Relaxed structures: I41/amd Sn(110) on Pmmn Cu3Ge(001)

8 cells of Sn(110) on 5 of Cu3Ge(001), with [001] along [110]; the film is strained by +5.0% and −1.7% in the plane and −0.8% along its normal. The learned potential PET-MAD placed the film on the substrate, for up to three pairs of terminations. DFT then relaxed up to 6 Å on each side of the interface, with the rest of the substrate held and the rest of the film rigid, and the same atoms of each slab alone.

The interface (Cu90Ge30Sn48), relaxed in r2SCAN+rVV10:
168
Lattice="4.1576 5.2182 0 -12.4728 10.4363 0 0 0 38.4" pbc="T T F"
Cu -2.08 3.911 7.28
Cu 2.078 3.91 7.28
Cu -6.237 6.526 7.281
Cu -2.079 6.526 7.281
Cu 2.078 6.526 7.281
Cu -10.395 9.129 7.28
Cu -6.237 9.129 7.28
Cu -2.08 9.129 7.28
Cu -10.394 11.744 7.281
Cu -6.237 11.744 7.281
Ge -0.001 2.611 7.634
Ge -8.316 7.829 7.634
Ge -4.158 7.829 7.634
Ge -0.001 7.829 7.634
Ge -8.316 13.047 7.634
Cu 0.001 0.002 7.795
Cu -4.157 5.22 7.795
Cu 0.001 5.22 7.795
Cu -8.315 10.438 7.795
Cu -4.157 10.438 7.795
Cu -2.081 2.61 9.431
Cu 2.076 2.609 9.431
Ge -6.237 5.218 9.422
Ge -2.079 5.218 9.422
Ge 2.078 5.218 9.422
Cu -6.239 7.828 9.431
Cu -2.081 7.828 9.431
Ge -10.395 10.436 9.422
Ge -6.237 10.436 9.422
Cu -6.239 13.046 9.431
Cu -0.002 1.315 10.045
Cu -4.161 3.904 10.044
Cu -0.004 3.904 10.044
Cu -4.16 6.533 10.045
Cu -0.002 6.533 10.045
Cu -8.319 9.122 10.044
Cu -4.161 9.122 10.044
Cu -8.317 11.751 10.045
Cu -4.16 11.751 10.045
Cu -8.319 14.34 10.044
Cu -2.081 3.916 11.591
Cu 2.077 3.916 11.591
Cu -6.237 6.521 11.593
Cu -2.08 6.521 11.593
Cu 2.078 6.521 11.593
Cu -10.396 9.134 11.591
Cu -6.238 9.134 11.591
Cu -2.081 9.134 11.591
Cu -10.395 11.739 11.593
Cu -6.237 11.739 11.593
Cu 0 0 12.303
Ge 0 2.609 12.261
Cu -4.158 5.218 12.303
Cu 0 5.218 12.303
Ge -8.315 7.827 12.261
Ge -4.158 7.827 12.261
Ge 0 7.827 12.261
Cu -8.315 10.436 12.303
Cu -4.158 10.436 12.303
Ge -8.315 13.045 12.261
Cu -2.079 2.609 13.788
Cu 2.079 2.609 13.788
Ge -6.236 5.218 13.831
Ge -2.079 5.218 13.831
Ge 2.079 5.218 13.831
Cu -6.236 7.827 13.788
Cu -2.079 7.827 13.788
Ge -10.394 10.436 13.831
Ge -6.236 10.436 13.831
Cu -6.236 13.045 13.788
Cu -4.15 3.916 14.535
Cu -4.159 6.526 14.545
Cu -8.312 9.138 14.543
Cu -8.322 11.748 14.548
Cu -4.161 11.739 14.543
Cu 0.003 1.298 14.563
Cu 0.005 3.914 14.552
Cu 0.006 6.517 14.553
Cu -4.165 9.139 14.551
Cu -8.321 14.358 14.565
Cu -2.066 3.91 16.029
Cu 2.078 3.91 16.044
Cu -6.234 6.546 16.03
Cu -2.082 6.514 16.029
Cu -10.396 9.136 16.021
Cu -2.078 9.143 16.02
Cu -6.245 11.745 16.024
Cu 2.086 6.508 16.052
Cu -6.244 9.147 16.053
Cu -10.394 11.757 16.056
Ge -8.315 7.832 16.732
Ge -4.149 7.845 16.749
Ge 0.009 7.834 16.732
Ge 0.007 2.611 16.771
Cu -4.151 5.2 16.775
Cu -0.001 5.231 16.809
Cu 4.155 5.22 16.829
Cu -8.317 10.445 16.77
Cu -4.169 10.452 16.792
Ge -8.325 13.057 16.776
Cu -2.11 2.614 18.245
Cu -1.995 7.827 18.234
Cu -6.226 13.044 18.24
Ge -2.068 5.226 18.326
Ge -6.211 5.256 18.278
Cu -6.229 7.859 18.314
Ge -10.395 10.454 18.313
Cu 2.056 2.626 18.356
Ge 2.07 5.178 18.358
Ge -6.247 10.414 18.373
Cu -4.117 6.573 18.964
Cu -4.066 9.135 19.038
Cu -8.248 11.756 19.03
Cu -4.169 11.758 19.037
Cu -0.048 3.868 19.05
Cu -4.144 3.955 19.147
Cu -8.374 9.162 19.071
Cu 0.04 1.272 19.168
Cu 0.013 6.53 19.17
Cu -8.386 14.357 19.166
Sn -1.963 2.201 20.793
Sn -2.029 8.093 20.843
Sn -6.431 13.466 20.799
Sn -6.802 7.822 20.923
Sn -10.007 12.179 20.933
Sn -4.609 10.346 21.311
Sn 0.124 4.986 21.403
Sn -4.176 5.659 21.381
Sn -12.416 10.495 21.708
Sn -8.585 9.594 22.76
Sn -2.322 4.159 23.074
Sn 2.083 3.682 23.233
Sn -6.604 11.721 23.151
Sn -6.507 5.448 23.259
Sn -4.487 8.054 23.323
Sn -0.244 7.133 23.409
Sn -10.692 9.737 25
Sn -0.319 3.216 25.102
Sn 2.026 6.053 25.138
Sn -6.913 8.286 25.052
Sn -8.851 12.332 25.122
Sn -2.56 7.008 25.231
Sn -4.633 11.007 25.237
Sn -4.52 4.531 25.263
Sn 0.932 1.41 27.177
Sn -3.226 2.715 27.177
Sn 3.011 4.019 27.177
Sn -1.147 5.324 27.177
Sn -5.304 6.628 27.177
Sn -9.462 7.933 27.177
Sn -3.225 9.237 27.177
Sn -7.383 10.542 27.177
Sn -1.154 2.048 29.292
Sn 0.925 4.657 29.292
Sn -3.233 5.961 29.292
Sn -7.391 7.266 29.292
Sn -1.154 8.57 29.292
Sn -5.312 9.875 29.292
Sn -9.469 11.18 29.292
Sn -7.391 13.789 29.292
Sn -0.097 0.098 31.262
Sn 1.982 2.707 31.262
Sn -2.176 4.011 31.262
Sn -6.334 5.316 31.262
Sn -0.097 6.62 31.262
Sn -4.255 7.925 31.262
Sn -8.412 9.229 31.262
Sn -6.334 11.838 31.262

The strained slab of I41/amd Sn(110) alone (Sn48), relaxed in r2SCAN+rVV10:
48
Lattice="4.1576 5.2182 0 -12.4728 10.4363 0 0 0 24" pbc="T T F"
Sn -2.082 1.926 6.98
Sn -0.002 4.536 6.979
Sn -4.161 5.839 6.98
Sn -8.317 7.145 6.98
Sn -2.078 8.452 6.98
Sn -6.239 9.755 6.979
Sn -10.395 11.059 6.979
Sn -8.318 13.666 6.98
Sn -0.362 0.38 8.84
Sn 1.716 2.99 8.843
Sn -2.441 4.295 8.842
Sn -6.598 5.6 8.844
Sn -0.363 6.903 8.843
Sn -4.519 8.209 8.84
Sn -8.677 9.513 8.842
Sn -6.598 12.122 8.842
Sn -0.594 3.15 10.969
Sn -4.75 4.455 10.969
Sn 1.487 5.761 10.968
Sn -2.673 7.064 10.968
Sn -6.828 8.369 10.968
Sn -10.988 9.673 10.968
Sn -4.752 10.977 10.969
Sn -8.909 12.282 10.969
Sn 0.963 1.488 12.978
Sn -3.195 2.793 12.978
Sn 3.042 4.097 12.978
Sn -1.116 5.402 12.978
Sn -5.273 6.707 12.978
Sn -9.431 8.011 12.978
Sn -3.195 9.316 12.978
Sn -7.352 10.62 12.978
Sn -1.123 2.126 15.093
Sn 0.956 4.735 15.093
Sn -3.202 6.04 15.093
Sn -7.36 7.344 15.093
Sn -1.123 8.649 15.093
Sn -5.281 9.953 15.093
Sn -9.438 11.258 15.093
Sn -7.359 13.867 15.093
Sn -0.066 0.176 17.063
Sn 2.013 2.785 17.063
Sn -2.145 4.089 17.063
Sn -6.303 5.394 17.063
Sn -0.066 6.699 17.063
Sn -4.224 8.003 17.063
Sn -8.382 9.308 17.063
Sn -6.303 11.917 17.063

The interface (Cu90Ge30Sn48), relaxed in r2SCAN+rVV10:
168
Lattice="4.1576 5.2182 0 -12.4728 10.4363 0 0 0 38.4" pbc="T T F"
Ge -6.237 5.219 7.192
Ge -2.079 5.219 7.192
Ge 2.078 5.219 7.192
Ge -10.395 10.437 7.192
Ge -6.237 10.437 7.192
Cu -2.079 2.61 7.289
Cu 2.078 2.61 7.289
Cu -6.237 7.828 7.289
Cu -2.079 7.828 7.289
Cu -6.237 13.046 7.289
Cu 0 1.285 7.873
Cu -4.158 3.938 7.875
Cu 0 3.938 7.875
Cu -4.157 6.503 7.873
Cu 0 6.503 7.873
Cu -8.316 9.156 7.875
Cu -4.158 9.156 7.875
Cu -8.315 11.721 7.873
Cu -4.157 11.721 7.873
Cu -8.316 14.374 7.875
Cu -2.079 3.937 9.423
Cu 2.078 3.937 9.423
Cu -6.237 6.503 9.424
Cu -2.079 6.503 9.424
Cu 2.078 6.503 9.424
Cu -10.395 9.155 9.423
Cu -6.237 9.155 9.423
Cu -2.079 9.155 9.423
Cu -10.395 11.721 9.424
Cu -6.237 11.721 9.424
Cu -0.002 0.004 10.127
Ge 0.001 2.612 10.083
Cu -4.159 5.222 10.127
Cu -0.002 5.222 10.127
Ge -8.314 7.83 10.083
Ge -4.156 7.83 10.083
Ge 0.001 7.83 10.083
Cu -8.317 10.44 10.127
Cu -4.159 10.44 10.127
Ge -8.314 13.048 10.083
Cu -2.078 2.609 11.602
Cu 2.079 2.609 11.602
Cu -6.236 7.827 11.602
Cu -2.078 7.827 11.602
Cu -6.236 13.046 11.602
Ge -6.236 5.217 11.681
Ge -2.078 5.217 11.681
Ge 2.08 5.217 11.681
Ge -10.393 10.435 11.681
Ge -6.236 10.435 11.681
Cu 0 1.298 12.356
Cu -4.158 3.92 12.356
Cu 0 3.92 12.356
Cu -4.158 6.516 12.356
Cu 0 6.516 12.356
Cu -8.315 9.138 12.356
Cu -4.158 9.138 12.356
Cu -8.315 11.734 12.356
Cu -4.158 11.734 12.356
Cu -8.315 14.357 12.356
Cu -2.079 3.907 13.834
Cu 2.079 3.907 13.834
Cu -6.236 6.529 13.834
Cu -2.079 6.529 13.834
Cu 2.079 6.529 13.834
Cu -10.394 9.125 13.834
Cu -6.236 9.125 13.834
Cu -2.079 9.125 13.834
Cu -10.394 11.747 13.834
Cu -6.236 11.747 13.834
Ge 0.005 2.61 14.572
Cu -4.158 5.217 14.592
Cu 0.007 5.2 14.588
Cu 4.157 5.217 14.578
Ge -8.319 7.828 14.557
Ge -4.157 7.826 14.552
Ge 0.004 7.825 14.557
Cu -4.157 10.436 14.59
Cu -8.322 10.452 14.588
Ge -8.32 13.043 14.57
Cu -2.06 2.616 16.111
Cu 2.078 2.606 16.112
Ge -2.074 5.2 16.123
Ge 2.08 5.211 16.146
Cu -6.24 7.808 16.083
Cu -2.073 7.836 16.083
Ge -10.396 10.438 16.145
Ge -6.24 10.447 16.121
Ge -2.079 10.433 16.144
Cu -6.256 13.032 16.111
Cu 0.006 1.285 16.841
Cu -4.16 3.914 16.844
Cu -4.16 6.525 16.836
Cu 0.029 6.516 16.816
Cu -8.344 9.131 16.814
Cu -4.154 9.118 16.829
Cu -4.153 11.735 16.839
Cu -8.322 14.363 16.839
Cu 0.009 3.941 16.909
Cu -8.325 11.705 16.907
Cu -2.033 6.563 18.245
Cu -6.281 9.08 18.238
Cu -2.061 3.917 18.389
Cu 2.073 3.897 18.395
Cu -6.236 6.517 18.394
Cu 2.082 6.537 18.361
Cu -10.398 9.107 18.357
Cu -2.077 9.127 18.383
Cu -10.391 11.746 18.398
Cu -6.252 11.725 18.386
Ge 0.01 2.56 19.024
Cu -4.153 5.254 19.027
Ge -8.361 7.806 19.036
Ge 0.044 7.842 19.037
Cu -4.159 10.39 19.011
Ge -8.328 13.081 19.02
Ge -4.153 7.821 19.059
Cu -8.313 15.647 19.128
Cu -0.032 5.255 19.173
Cu -8.282 10.384 19.168
Sn -2.213 6.008 20.781
Sn -6.074 9.631 20.772
Sn 2.13 5.432 20.851
Sn -10.443 10.172 20.858
Sn -3.536 11.438 21.336
Sn -4.712 4.178 21.363
Sn -0.15 3.541 21.528
Sn -8.139 12.044 21.507
Sn -2.804 2.416 22.728
Sn -5.497 13.155 22.708
Sn -3.099 8.848 22.949
Sn -5.196 6.716 23.01
Sn -11.379 11.741 23.214
Sn -9.399 14.263 23.177
Sn -0.945 5.758 23.524
Sn -7.346 9.788 23.514
Sn -1.151 1.883 25.171
Sn 1.032 4.419 25.246
Sn -3.377 5.598 25.197
Sn -7.256 7.087 25.172
Sn -1.07 8.457 25.161
Sn -4.915 9.937 25.183
Sn -9.271 11.184 25.235
Sn -7.175 13.635 25.159
Sn -2.044 3.873 27.237
Sn 0.034 6.483 27.237
Sn -4.123 7.787 27.237
Sn -8.281 9.092 27.237
Sn -2.044 10.396 27.237
Sn -6.202 11.701 27.237
Sn -10.36 13.005 27.237
Sn -8.281 15.614 27.237
Sn 0.027 3.207 29.352
Sn -4.131 4.511 29.352
Sn 2.106 5.816 29.352
Sn -2.052 7.12 29.352
Sn -6.209 8.425 29.352
Sn -10.367 9.729 29.352
Sn -4.131 11.034 29.352
Sn -8.288 12.338 29.352
Sn -0.995 5.17 31.321
Sn -5.153 6.475 31.321
Sn 1.084 7.779 31.321
Sn -3.074 9.084 31.321
Sn -7.231 10.388 31.321
Sn -11.389 11.693 31.321
Sn -5.153 12.997 31.321
Sn -9.31 14.302 31.321
